Relaxed crystal structures

Lu7AgGe4O20 (P1), relaxed in r2SCAN:
{"group": "P1", "cell": {"a": 8.029, "b": 6.827, "c": 10.126, "alpha": 89.62, "beta": 118.06, "gamma": 64.7}, "sites": [["Ag", "1a", 0.2501, -0.0017, 0.8205], ["Lu", "1a", 0.0717, 0.2111, 0.4631], ["Lu", "1a", 0.9376, 0.2689, 0.0347], ["Lu", "1a", 0.9362, 0.7837, 0.5348], ["Lu", "1a", 0.0867, 0.6982, 0.9663], ["Lu", "1a", 0.7154, 0.263, 0.6611], ["Lu", "1a", 0.7178, 0.0217, 0.1545], ["Lu", "1a", 0.2726, 0.7359, 0.3371], ["Ge", "1a", 0.3754, 0.2173, 0.3112], ["Ge", "1a", 0.6236, 0.5999, 0.181], ["Ge", "1a", 0.6272, 0.7769, 0.6958], ["Ge", "1a", 0.3648, 0.4045, 0.8042], ["O", "1a", 0.0495, 0.0584, 0.8991], ["O", "1a", 0.9668, 0.1232, 0.6065], ["O", "1a", 0.9673, 0.9184, 0.0965], ["O", "1a", 0.0332, 0.8933, 0.398], ["O", "1a", 0.1629, 0.4062, 0.1335], ["O", "1a", 0.8299, 0.5842, 0.3601], ["O", "1a", 0.8398, 0.5814, 0.8709], ["O", "1a", 0.1797, 0.4154, 0.617], ["O", "1a", 0.2458, 0.0747, 0.3315], ["O", "1a", 0.7742, 0.3246, 0.1716], ["O", "1a", 0.7459, 0.9243, 0.6645], ["O", "1a", 0.1938, 0.6795, 0.7961], ["O", "1a", 0.3863, 0.9631, 0.6844], ["O", "1a", 0.6141, 0.3461, 0.8277], ["O", "1a", 0.6187, 0.0453, 0.3266], ["O", "1a", 0.3949, 0.6346, 0.1774], ["O", "1a", 0.4028, 0.2534, 0.9623], ["O", "1a", 0.5843, 0.6252, 0.5569], ["O", "1a", 0.5627, 0.8103, 0.0392], ["O", "1a", 0.4062, 0.3763, 0.4454]]}

Lu8Ge3RuO20 (P1), relaxed in r2SCAN:
{"group": "P1", "cell": {"a": 8.23, "b": 6.688, "c": 10.165, "alpha": 91.76, "beta": 119.94, "gamma": 65.12}, "sites": [["Ru", "1a", 0.3924, 0.1849, 0.333], ["Lu", "1a", 0.0659, 0.2001, 0.4625], ["Lu", "1a", 0.9364, 0.2809, 0.0467], ["Lu", "1a", 0.9401, 0.7853, 0.5392], ["Lu", "1a", 0.0666, 0.7285, 0.9589], ["Lu", "1a", 0.2742, 0.9901, 0.8399], ["Lu", "1a", 0.7396, 0.277, 0.6734], ["Lu", "1a", 0.7272, 0.0067, 0.1543], ["Lu", "1a", 0.257, 0.7092, 0.3263], ["Ge", "1a", 0.6233, 0.5895, 0.1943], ["Ge", "1a", 0.6269, 0.7862, 0.6866], ["Ge", "1a", 0.3768, 0.4066, 0.8073], ["O", "1a", 0.0454, 0.0816, 0.9073], ["O", "1a", 0.9683, 0.1177, 0.6045], ["O", "1a", 0.9489, 0.925, 0.0872], ["O", "1a", 0.029, 0.8742, 0.3937], ["O", "1a", 0.1409, 0.4552, 0.1716], ["O", "1a", 0.8241, 0.5698, 0.3793], ["O", "1a", 0.8449, 0.5725, 0.8565], ["O", "1a", 0.1753, 0.4182, 0.625], ["O", "1a", 0.1998, 0.079, 0.3033], ["O", "1a", 0.7651, 0.3148, 0.1785], ["O", "1a", 0.7668, 0.9228, 0.6766], ["O", "1a", 0.2284, 0.6846, 0.8179], ["O", "1a", 0.3939, 0.9569, 0.6799], ["O", "1a", 0.6157, 0.3538, 0.8315], ["O", "1a", 0.6223, 0.0305, 0.3215], ["O", "1a", 0.3826, 0.6466, 0.1689], ["O", "1a", 0.406, 0.2252, 0.9467], ["O", "1a", 0.5756, 0.6387, 0.5391], ["O", "1a", 0.5892, 0.7748, 0.0541], ["O", "1a", 0.4169, 0.3696, 0.4725]]}

Lu7AgGe4O20 (P1), relaxed in r2SCAN:
{"group": "P1", "cell": {"a": 7.741, "b": 6.858, "c": 10.57, "alpha": 85.92, "beta": 115.02, "gamma": 66}, "sites": [["Ag", "1a", 0.1051, 0.1724, 0.499], ["Lu", "1a", 0.9094, 0.2878, 0.0073], ["Lu", "1a", 0.8637, 0.7361, 0.4919], ["Lu", "1a", 0.0845, 0.7221, 0.9931], ["Lu", "1a", 0.2922, 0.9803, 0.8514], ["Lu", "1a", 0.7137, 0.2615, 0.6507], ["Lu", "1a", 0.7143, 0.0195, 0.1601], ["Lu", "1a", 0.2663, 0.754, 0.3462], ["Ge", "1a", 0.3476, 0.2381, 0.3119], ["Ge", "1a", 0.6354, 0.5583, 0.1877], ["Ge", "1a", 0.6392, 0.7756, 0.6844], ["Ge", "1a", 0.3669, 0.4363, 0.8192], ["O", "1a", 0.0169, 0.0748, 0.8853], ["O", "1a", 0.997, 0.1685, 0.6334], ["O", "1a", 0.984, 0.9341, 0.1162], ["O", "1a", -0.0019, 0.8392, 0.3808], ["O", "1a", 0.1402, 0.4069, 0.1345], ["O", "1a", 0.8439, 0.4874, 0.3701], ["O", "1a", 0.8373, 0.6182, 0.865], ["O", "1a", 0.1621, 0.4806, 0.6509], ["O", "1a", 0.2402, 0.0863, 0.3683], ["O", "1a", 0.724, 0.3309, 0.1249], ["O", "1a", 0.7403, 0.9347, 0.6314], ["O", "1a", 0.2859, 0.6637, 0.8867], ["O", "1a", 0.3892, 0.9272, 0.679], ["O", "1a", 0.602, 0.3777, 0.8069], ["O", "1a", 0.5682, 0.0367, 0.3045], ["O", "1a", 0.3955, 0.6319, 0.1932], ["O", "1a", 0.4173, 0.203, 0.9374], ["O", "1a", 0.6119, 0.6263, 0.5547], ["O", "1a", 0.606, 0.7827, 0.0768], ["O", "1a", 0.4109, 0.3867, 0.4353]]}

Lu7RhGe4O20 (P1), relaxed in r2SCAN:
{"group": "P1", "cell": {"a": 8.057, "b": 6.632, "c": 10.179, "alpha": 90.96, "beta": 119.56, "gamma": 65.52}, "sites": [["Rh", "1a", 0.2724, 0.9751, 0.8403], ["Lu", "1a", 0.0824, 0.2025, 0.4772], ["Lu", "1a", 0.9429, 0.2619, 0.0453], ["Lu", "1a", 0.9301, 0.797, 0.5362], ["Lu", "1a", 0.0779, 0.7124, 0.9657], ["Lu", "1a", 0.7459, 0.2759, 0.6789], ["Lu", "1a", 0.7122, 0.0184, 0.1536], ["Lu", "1a", 0.2647, 0.7217, 0.3375], ["Ge", "1a", 0.3758, 0.2126, 0.3187], ["Ge", "1a", 0.619, 0.5954, 0.1864], ["Ge", "1a", 0.6327, 0.7826, 0.6986], ["Ge", "1a", 0.3714, 0.4046, 0.8032], ["O", "1a", 0.0698, 0.0536, 0.9191], ["O", "1a", 0.9836, 0.1168, 0.6198], ["O", "1a", 0.9569, 0.9135, 0.0975], ["O", "1a", 0.0238, 0.8947, 0.3953], ["O", "1a", 0.1591, 0.4252, 0.1499], ["O", "1a", 0.833, 0.5723, 0.3657], ["O", "1a", 0.8489, 0.5547, 0.86], ["O", "1a", 0.1766, 0.4387, 0.6134], ["O", "1a", 0.2312, 0.0772, 0.3273], ["O", "1a", 0.7461, 0.3262, 0.1565], ["O", "1a", 0.7756, 0.9188, 0.6883], ["O", "1a", 0.2257, 0.6901, 0.8141], ["O", "1a", 0.4013, 0.958, 0.6974], ["O", "1a", 0.6225, 0.3318, 0.8349], ["O", "1a", 0.6084, 0.0386, 0.3225], ["O", "1a", 0.3898, 0.6373, 0.1808], ["O", "1a", 0.3701, 0.2292, 0.9292], ["O", "1a", 0.5815, 0.6421, 0.548], ["O", "1a", 0.5678, 0.7965, 0.0439], ["O", "1a", 0.4303, 0.3569, 0.4659]]}

TlLu7Ge4O20 (P1), relaxed in r2SCAN:
{"group": "P1", "cell": {"a": 7.994, "b": 6.788, "c": 10.511, "alpha": 89.58, "beta": 117.81, "gamma": 65.05}, "sites": [["Tl", "1a", 0.0822, 0.2045, 0.4807], ["Lu", "1a", 0.9144, 0.2854, 0.019], ["Lu", "1a", 0.9091, 0.8024, 0.5181], ["Lu", "1a", 0.0818, 0.7183, 0.9816], ["Lu", "1a", 0.2794, 0.9809, 0.8448], ["Lu", "1a", 0.7183, 0.2608, 0.6584], ["Lu", "1a", 0.7207, 0.02, 0.158], ["Lu", "1a", 0.2776, 0.7435, 0.3432], ["Ge", "1a", 0.363, 0.2259, 0.3085], ["Ge", "1a", 0.6302, 0.5847, 0.1882], ["Ge", "1a", 0.6338, 0.7791, 0.6919], ["Ge", "1a", 0.3662, 0.4176, 0.8132], ["O", "1a", 0.0226, 0.0816, 0.8906], ["O", "1a", 0.9736, 0.0962, 0.6092], ["O", "1a", 0.973, 0.9264, 0.1073], ["O", "1a", 0.0207, 0.8833, 0.3878], ["O", "1a", 0.158, 0.4022, 0.1316], ["O", "1a", 0.8356, 0.5588, 0.3661], ["O", "1a", 0.8392, 0.6017, 0.8686], ["O", "1a", 0.1556, 0.4548, 0.6372], ["O", "1a", 0.2444, 0.0832, 0.3471], ["O", "1a", 0.7364, 0.3331, 0.1416], ["O", "1a", 0.7462, 0.9264, 0.6517], ["O", "1a", 0.2602, 0.6703, 0.8605], ["O", "1a", 0.3991, 0.957, 0.6899], ["O", "1a", 0.602, 0.3597, 0.8152], ["O", "1a", 0.5974, 0.0369, 0.3137], ["O", "1a", 0.3941, 0.6448, 0.1857], ["O", "1a", 0.4077, 0.2109, 0.94], ["O", "1a", 0.5907, 0.6228, 0.5607], ["O", "1a", 0.5911, 0.7905, 0.0622], ["O", "1a", 0.4108, 0.3815, 0.4388]]}

Lu7AgGe4O20 (P-1), relaxed in r2SCAN:
{"group": "P-1", "cell": {"a": 8.017, "b": 13.708, "c": 10.117, "alpha": 88.94, "beta": 117.89, "gamma": 64.49}, "sites": [["Ag", "2i", 0.2448, 0.7485, 0.8301], ["Lu", "2i", 0.2806, 0.2375, 0.8249], ["Lu", "2i", 0.2856, 0.1188, 0.3348], ["Lu", "2i", 0.2748, 0.6221, 0.3458], ["Lu", "2i", 0.0686, 0.8542, 0.4742], ["Lu", "2i", 0.0601, 0.363, 0.4491], ["Lu", "2i", 0.0937, 0.0957, 0.9654], ["Lu", "2i", 0.0648, 0.6131, 0.9713], ["Ge", "2i", 0.3677, 0.864, 0.3225], ["Ge", "2i", 0.3791, 0.36, 0.2963], ["Ge", "2i", 0.3606, 0.9573, 0.8133], ["Ge", "2i", 0.385, 0.4399, 0.8177], ["O", "2i", 0.0381, 0.787, 0.907], ["O", "2i", 0.0374, 0.2866, 0.8889], ["O", "2i", 0.0273, 0.1992, 0.3804], ["O", "2i", 0.0451, 0.6876, 0.4179], ["O", "2i", 0.1536, 0.9594, 0.1418], ["O", "2i", 0.1801, 0.4461, 0.111], ["O", "2i", 0.1639, 0.959, 0.6354], ["O", "2i", 0.1773, 0.4444, 0.6394], ["O", "2i", 0.2551, 0.7874, 0.353], ["O", "2i", 0.2469, 0.2903, 0.3189], ["O", "2i", 0.1999, 0.1025, 0.7908], ["O", "2i", 0.2175, 0.5701, 0.828], ["O", "2i", 0.3809, 0.7338, 0.6925], ["O", "2i", 0.379, 0.2189, 0.6518], ["O", "2i", 0.3934, 0.0777, 0.1724], ["O", "2i", 0.39, 0.5736, 0.1818], ["O", "2i", 0.3968, 0.9035, 0.9866], ["O", "2i", 0.4646, 0.3237, 0.9567], ["O", "2i", 0.3921, 0.9457, 0.4534], ["O", "2i", 0.406, 0.4378, 0.4322]]}

Lu7AgGe4O20 (P-1), relaxed in r2SCAN:
{"group": "P-1", "cell": {"a": 8.022, "b": 13.707, "c": 12.299, "alpha": 55.28, "beta": 129.39, "gamma": 115.32}, "sites": [["Ag", "2i", 0.2534, 0.71, 0.8277], ["Lu", "2i", 0.2757, 0.2112, 0.8308], ["Lu", "2i", 0.282, 0.3401, 0.3371], ["Lu", "2i", 0.2756, 0.837, 0.3424], ["Lu", "2i", 0.0769, 0.9083, 0.4698], ["Lu", "2i", 0.0555, 0.4127, 0.4538], ["Lu", "2i", 0.0848, 0.9134, 0.9731], ["Lu", "2i", 0.0616, 0.4089, 0.9606], ["Ge", "2i", 0.3718, 0.1453, 0.3013], ["Ge", "2i", 0.3756, 0.6414, 0.3175], ["Ge", "2i", 0.3641, 0.9857, 0.8102], ["Ge", "2i", 0.3831, 0.4735, 0.8181], ["O", "2i", 0.0455, 0.6033, 0.9031], ["O", "2i", 0.0333, 0.1098, 0.8944], ["O", "2i", 0.0214, 0.2643, 0.3826], ["O", "2i", 0.049, 0.7571, 0.4153], ["O", "2i", 0.1673, 0.7219, 0.1387], ["O", "2i", 0.1582, 0.2215, 0.1219], ["O", "2i", 0.1702, 0.983, 0.6284], ["O", "2i", 0.1764, 0.4645, 0.6391], ["O", "2i", 0.2573, 0.9952, 0.341], ["O", "2i", 0.2423, 0.4974, 0.3252], ["O", "2i", 0.1992, 0.0519, 0.7975], ["O", "2i", 0.2179, 0.5194, 0.8246], ["O", "2i", 0.3919, 0.8328, 0.6927], ["O", "2i", 0.3719, 0.3302, 0.6552], ["O", "2i", 0.3963, 0.929, 0.1823], ["O", "2i", 0.3851, 0.4294, 0.1722], ["O", "2i", 0.4122, 0.8568, 0.9779], ["O", "2i", 0.4533, 0.3279, 0.9595], ["O", "2i", 0.4099, 0.1755, 0.4359], ["O", "2i", 0.3977, 0.6616, 0.4542]]}

Lu7AgGe4O20 (P21/c), relaxed in r2SCAN:
{"group": "P2_1/n", "cell": {"a": 14.505, "b": 13.716, "c": 10.075, "beta": 121.85}, "sites": [["Ag", "4e", 0.8713, 0.1837, 0.8293], ["Lu", "4e", 0.8992, 0.6829, 0.8333], ["Lu", "4e", 0.887, 0.5606, 0.3268], ["Lu", "4e", 0.8867, 0.0622, 0.3475], ["Lu", "4e", 0.785, 0.2435, 0.4805], ["Lu", "4e", 0.7859, 0.7428, 0.4557], ["Lu", "4e", 0.7869, 0.4856, 0.9526], ["Lu", "4e", 0.7821, 0.0013, 0.9656], ["Ge", "4e", 0.931, 0.3298, 0.3212], ["Ge", "4e", 0.9372, 0.8279, 0.2944], ["Ge", "4e", 0.9349, 0.4229, 0.8166], ["Ge", "4e", 0.943, 0.9113, 0.8168], ["O", "4e", 0.7741, 0.168, 0.9134], ["O", "4e", 0.7682, 0.6757, 0.879], ["O", "4e", 0.7667, 0.5774, 0.3885], ["O", "4e", 0.7695, 0.0712, 0.417], ["O", "4e", 0.8245, 0.3726, 0.1416], ["O", "4e", 0.8342, 0.8653, 0.1122], ["O", "4e", 0.8397, 0.3761, 0.6346], ["O", "4e", 0.8377, 0.8575, 0.643], ["O", "4e", 0.8669, 0.2252, 0.3388], ["O", "4e", 0.8717, 0.7247, 0.3171], ["O", "4e", 0.858, 0.5286, 0.798], ["O", "4e", 0.8603, 0.0001, 0.826], ["O", "4e", 0.9418, 0.2021, 0.6935], ["O", "4e", 0.9461, 0.6947, 0.6615], ["O", "4e", 0.9382, 0.5541, 0.1558], ["O", "4e", 0.9453, 0.0454, 0.1842], ["O", "4e", 0.9415, 0.3712, 0.9787], ["O", "4e", 0.9824, 0.8194, 0.9608], ["O", "4e", 0.9503, 0.418, 0.4562], ["O", "4e", 0.9544, 0.9123, 0.4354]]}

Lu7AgGe4O20 (C2/c), relaxed in r2SCAN:
{"group": "C2/c", "cell": {"a": 20.148, "b": 13.724, "c": 12.582, "beta": 101.09}, "sites": [["Ag", "8f", 0.2249, 0.4348, 0.1253], ["Lu", "8f", 0.2217, 0.9346, 0.1052], ["Lu", "8f", 0.9755, 0.8115, 0.1103], ["Lu", "8f", 0.9749, 0.3142, 0.1148], ["Lu", "8f", 0.0923, 0.4975, 0.2085], ["Lu", "8f", 0.09, 0.9908, 0.2172], ["Lu", "8f", 0.3365, 0.7409, 0.2176], ["Lu", "8f", 0.3393, 0.2501, 0.2174], ["Ge", "8f", 0.9325, 0.5774, 0.0649], ["Ge", "8f", 0.9394, 0.0814, 0.0686], ["Ge", "8f", 0.1889, 0.6756, 0.0625], ["Ge", "8f", 0.1886, 0.1613, 0.0574], ["O", "8f", 0.315, 0.4168, 0.2231], ["O", "8f", 0.3109, 0.9266, 0.2358], ["O", "8f", 0.0654, 0.8259, 0.2333], ["O", "8f", 0.0686, 0.3256, 0.2307], ["O", "8f", 0.4034, 0.6213, 0.1762], ["O", "8f", 0.3935, 0.1157, 0.1686], ["O", "8f", 0.1435, 0.6309, 0.1567], ["O", "8f", 0.155, 0.106, 0.1619], ["O", "8f", 0.9798, 0.4769, 0.1292], ["O", "8f", 0.9785, 0.9748, 0.1311], ["O", "8f", 0.2237, 0.7777, 0.1421], ["O", "8f", 0.2307, 0.2529, 0.1398], ["O", "8f", 0.1224, 0.4568, 0.0539], ["O", "8f", 0.1119, 0.9404, 0.056], ["O", "8f", 0.3628, 0.7985, 0.0622], ["O", "8f", 0.3661, 0.2944, 0.0551], ["O", "8f", 0.2622, 0.615, 0.051], ["O", "8f", 0.2434, 0.072, 0.0213], ["O", "8f", 0.9915, 0.6639, 0.0432], ["O", "8f", 0, 0.1671, 0.0523]]}

Lu7AgGe4O20 (P1), relaxed in r2SCAN:
{"group": "P1", "cell": {"a": 8.038, "b": 13.693, "c": 10.1, "alpha": 90.09, "beta": 118.5, "gamma": 64.59}, "sites": [["Ag", "1a", 0.249, 0.9969, 0.83], ["Ag", "1a", 0.2471, 0.8751, 0.3291], ["Lu", "1a", 0.0807, 0.1081, 0.4749], ["Lu", "1a", 0.0681, 0.6065, 0.4598], ["Lu", "1a", 0.9455, 0.1398, 0.0493], ["Lu", "1a", 0.9306, 0.6318, 0.0346], ["Lu", "1a", 0.9374, 0.3977, 0.5378], ["Lu", "1a", 0.9362, 0.8918, 0.5437], ["Lu", "1a", 0.0745, 0.3578, 0.962], ["Lu", "1a", 0.0773, 0.8486, 0.975], ["Lu", "1a", 0.2676, 0.4975, 0.8341], ["Lu", "1a", 0.7204, 0.1328, 0.67], ["Lu", "1a", 0.7112, 0.6309, 0.6566], ["Lu", "1a", 0.7076, 0.0147, 0.1627], ["Lu", "1a", 0.7204, 0.5072, 0.1605], ["Lu", "1a", 0.2691, 0.3678, 0.3344], ["Ge", "1a", 0.373, 0.1162, 0.3182], ["Ge", "1a", 0.3668, 0.6069, 0.3109], ["Ge", "1a", 0.6329, 0.2967, 0.1936], ["Ge", "1a", 0.6111, 0.8032, 0.1894], ["Ge", "1a", 0.6324, 0.3868, 0.6924], ["Ge", "1a", 0.6121, 0.8908, 0.6891], ["Ge", "1a", 0.3741, 0.2045, 0.8178], ["Ge", "1a", 0.3625, 0.7011, 0.8071], ["O", "1a", 0.0483, 0.0276, 0.911], ["O", "1a", 0.0294, 0.5388, 0.8944], ["O", "1a", 0.9728, 0.0555, 0.6148], ["O", "1a", 0.9538, 0.565, 0.5945], ["O", "1a", 0.9567, 0.4591, 0.0951], ["O", "1a", 0.9688, 0.9547, 0.1138], ["O", "1a", 0.0303, 0.4456, 0.3951], ["O", "1a", 0.0476, 0.9463, 0.4099], ["O", "1a", 0.1664, 0.214, 0.1396], ["O", "1a", 0.1648, 0.6978, 0.1267], ["O", "1a", 0.836, 0.2881, 0.3759], ["O", "1a", 0.827, 0.7992, 0.3591], ["O", "1a", 0.8385, 0.2863, 0.8696], ["O", "1a", 0.8281, 0.7924, 0.864], ["O", "1a", 0.1766, 0.2142, 0.6328], ["O", "1a", 0.1572, 0.7077, 0.6271], ["O", "1a", 0.222, 0.0576, 0.3253], ["O", "1a", 0.2195, 0.5394, 0.3108], ["O", "1a", 0.7743, 0.1589, 0.1818], ["O", "1a", 0.7485, 0.6679, 0.169], ["O", "1a", 0.7787, 0.4511, 0.6851], ["O", "1a", 0.7376, 0.9617, 0.66], ["O", "1a", 0.2334, 0.3473, 0.8142], ["O", "1a", 0.2009, 0.8334, 0.8168], ["O", "1a", 0.3883, 0.48, 0.6728], ["O", "1a", 0.3897, 0.9879, 0.6969], ["O", "1a", 0.6291, 0.1612, 0.8435], ["O", "1a", 0.6027, 0.676, 0.8247], ["O", "1a", 0.6212, 0.0288, 0.3379], ["O", "1a", 0.6104, 0.517, 0.3264], ["O", "1a", 0.389, 0.327, 0.1738], ["O", "1a", 0.3891, 0.8144, 0.1946], ["O", "1a", 0.3952, 0.1347, 0.9712], ["O", "1a", 0.4028, 0.6071, 0.9486], ["O", "1a", 0.5923, 0.3106, 0.5532], ["O", "1a", 0.5471, 0.8168, 0.5462], ["O", "1a", 0.5962, 0.3902, 0.053], ["O", "1a", 0.5415, 0.9123, 0.0473], ["O", "1a", 0.4067, 0.1914, 0.4585], ["O", "1a", 0.3972, 0.667, 0.4643]]}

TlLu7Ge4O20 (Pc), relaxed in r2SCAN:
{"group": "Pc", "cell": {"a": 14.484, "b": 6.791, "c": 10.508, "beta": 121.07}, "sites": [["Tl", "2a", 0.0423, 0.245, 0.4825], ["Lu", "2a", 0.9529, 0.2452, 0.0143], ["Lu", "2a", 0.1404, 0.1246, 0.8465], ["Lu", "2a", 0.8595, 0.1243, 0.6551], ["Lu", "2a", 0.5404, 0.7432, 0.4813], ["Lu", "2a", 0.4574, 0.7423, 0.0198], ["Lu", "2a", 0.6385, 0.6136, 0.8419], ["Lu", "2a", 0.3602, 0.6158, 0.6605], ["Ge", "2a", 0.1823, 0.4003, 0.314], ["Ge", "2a", 0.815, 0.3965, 0.1877], ["Ge", "2a", 0.6816, 0.9065, 0.3077], ["Ge", "2a", 0.3172, 0.9064, 0.1926], ["O", "2a", 0.0085, 0.1165, 0.8821], ["O", "2a", 0.9878, 0.0789, 0.6062], ["O", "2a", 0.0764, 0.4692, 0.1391], ["O", "2a", 0.9169, 0.4726, 0.366], ["O", "2a", 0.1289, 0.1977, 0.3608], ["O", "2a", 0.8671, 0.1958, 0.1407], ["O", "2a", 0.2013, 0.1587, 0.6936], ["O", "2a", 0.7983, 0.1636, 0.81], ["O", "2a", 0.2054, 0.4182, 0.9435], ["O", "2a", 0.7959, 0.4206, 0.56], ["O", "2a", 0.512, 0.5882, 0.893], ["O", "2a", 0.486, 0.5897, 0.6089], ["O", "2a", 0.5793, 0.9784, 0.1304], ["O", "2a", 0.4198, 0.9814, 0.3688], ["O", "2a", 0.6246, 0.7073, 0.3505], ["O", "2a", 0.374, 0.7054, 0.1518], ["O", "2a", 0.6959, 0.658, 0.6831], ["O", "2a", 0.3002, 0.6621, 0.8173], ["O", "2a", 0.7039, 0.909, 0.9352], ["O", "2a", 0.295, 0.9119, 0.5632]]}

TlLu7Ge4O20 (Pc), relaxed in r2SCAN:
{"group": "Pc", "cell": {"a": 14.71, "b": 6.754, "c": 10.282, "beta": 121.69}, "sites": [["Tl", "2a", 0.1376, 0.1262, 0.8409], ["Lu", "2a", 0.0355, 0.2439, 0.4675], ["Lu", "2a", 0.9644, 0.2426, 0.0343], ["Lu", "2a", 0.8607, 0.125, 0.6595], ["Lu", "2a", 0.5368, 0.7415, 0.4689], ["Lu", "2a", 0.4636, 0.7431, 0.0319], ["Lu", "2a", 0.6375, 0.6257, 0.8399], ["Lu", "2a", 0.365, 0.6256, 0.6622], ["Ge", "2a", 0.1857, 0.4046, 0.3031], ["Ge", "2a", 0.8135, 0.4041, 0.1926], ["Ge", "2a", 0.6858, 0.9035, 0.3081], ["Ge", "2a", 0.3156, 0.9049, 0.1927], ["O", "2a", 0.014, 0.0934, 0.8965], ["O", "2a", 0.9796, 0.0969, 0.5979], ["O", "2a", 0.0867, 0.4852, 0.1224], ["O", "2a", 0.9147, 0.4871, 0.3716], ["O", "2a", 0.111, 0.2109, 0.3203], ["O", "2a", 0.8791, 0.2017, 0.1682], ["O", "2a", 0.1942, 0.1545, 0.6729], ["O", "2a", 0.8058, 0.1565, 0.8233], ["O", "2a", 0.2088, 0.4235, 0.944], ["O", "2a", 0.7937, 0.4206, 0.556], ["O", "2a", 0.5165, 0.5988, 0.8973], ["O", "2a", 0.4845, 0.5968, 0.6036], ["O", "2a", 0.584, 0.9869, 0.1294], ["O", "2a", 0.4178, 0.9875, 0.3708], ["O", "2a", 0.6189, 0.7008, 0.3304], ["O", "2a", 0.3817, 0.6996, 0.1713], ["O", "2a", 0.694, 0.6578, 0.678], ["O", "2a", 0.3056, 0.6637, 0.8213], ["O", "2a", 0.7044, 0.9217, 0.9444], ["O", "2a", 0.3011, 0.9229, 0.5563]]}

TlLu7Ge4O20 (P-1), relaxed in r2SCAN:
{"group": "P-1", "cell": {"a": 14.533, "b": 6.781, "c": 10.489, "alpha": 89.52, "beta": 121.42, "gamma": 90.08}, "sites": [["Tl", "2i", 0.0405, 0.2377, 0.4749], ["Lu", "2i", 0.9598, 0.2413, 0.0228], ["Lu", "2i", 0.1407, 0.1295, 0.8467], ["Lu", "2i", 0.8601, 0.1226, 0.6599], ["Lu", "2i", 0.5405, 0.7429, 0.478], ["Lu", "2i", 0.4591, 0.7422, 0.0202], ["Lu", "2i", 0.6372, 0.6159, 0.8388], ["Lu", "2i", 0.3596, 0.6163, 0.6571], ["Ge", "2i", 0.1834, 0.4061, 0.3067], ["Ge", "2i", 0.8148, 0.3914, 0.1835], ["Ge", "2i", 0.6839, 0.905, 0.309], ["Ge", "2i", 0.3166, 0.9067, 0.1912], ["O", "2i", 0.0137, 0.096, 0.8938], ["O", "2i", 0.9888, 0.0973, 0.6144], ["O", "2i", 0.0821, 0.4827, 0.1289], ["O", "2i", 0.9228, 0.4689, 0.3571], ["O", "2i", 0.1205, 0.2014, 0.3352], ["O", "2i", 0.8639, 0.1908, 0.1331], ["O", "2i", 0.1994, 0.1632, 0.6883], ["O", "2i", 0.8023, 0.1564, 0.816], ["O", "2i", 0.2071, 0.4225, 0.9445], ["O", "2i", 0.7959, 0.4182, 0.5613], ["O", "2i", 0.5121, 0.5891, 0.8913], ["O", "2i", 0.4848, 0.5918, 0.6052], ["O", "2i", 0.5811, 0.9791, 0.1308], ["O", "2i", 0.4179, 0.9803, 0.37], ["O", "2i", 0.6262, 0.7047, 0.3497], ["O", "2i", 0.3775, 0.7071, 0.1557], ["O", "2i", 0.6967, 0.6572, 0.6824], ["O", "2i", 0.3024, 0.6612, 0.8162], ["O", "2i", 0.7019, 0.9092, 0.9364], ["O", "2i", 0.2929, 0.9149, 0.5606]]}

TlLu7Ge4O20 (P1), relaxed in r2SCAN:
{"group": "P1", "cell": {"a": 6.672, "b": 6.787, "c": 9.205, "alpha": 90.38, "beta": 98.26, "gamma": 90.66}, "sites": [["Tl", "1a", -0.0003, 0.0005, -0.0002], ["Lu", "1a", 0.1983, 0.2673, 0.3773], ["Lu", "1a", 0.2474, 0.9834, 0.6795], ["Lu", "1a", 0.4549, 0.244, 0.0559], ["Lu", "1a", 0.4902, 0.7427, 0.9969], ["Lu", "1a", 0.6997, 0.483, 0.374], ["Lu", "1a", 0.7469, 0.7715, 0.6766], ["Lu", "1a", 0.9485, 0.5038, 0.0576], ["Ge", "1a", 0.2113, 0.7263, 0.3284], ["Ge", "1a", 0.2421, 0.5213, 0.7273], ["Ge", "1a", 0.6971, 0.0231, 0.327], ["Ge", "1a", 0.7395, 0.2326, 0.7248], ["O", "1a", 0.0008, 0.5577, 0.3045], ["O", "1a", 0.0653, 0.7007, 0.6667], ["O", "1a", 0.1312, 0.2407, 0.1299], ["O", "1a", 0.2086, 0.9411, 0.4298], ["O", "1a", 0.2173, 0.7591, 0.1373], ["O", "1a", 0.2364, 0.3091, 0.6217], ["O", "1a", 0.249, 0.474, 0.9185], ["O", "1a", 0.322, 0.0054, 0.9174], ["O", "1a", 0.3849, 0.5492, 0.3972], ["O", "1a", 0.4529, 0.6893, 0.7487], ["O", "1a", 0.4947, 0.1965, 0.3081], ["O", "1a", 0.5621, 0.0509, 0.659], ["O", "1a", 0.6376, 0.507, 0.1325], ["O", "1a", 0.6751, 0.9768, 0.1351], ["O", "1a", 0.7098, 0.8107, 0.4307], ["O", "1a", 0.7331, 0.2923, 0.9123], ["O", "1a", 0.7389, 0.4437, 0.6197], ["O", "1a", 0.8164, 0.7507, 0.9239], ["O", "1a", 0.8807, 0.201, 0.3855], ["O", "1a", 0.9458, 0.0652, 0.741]]}
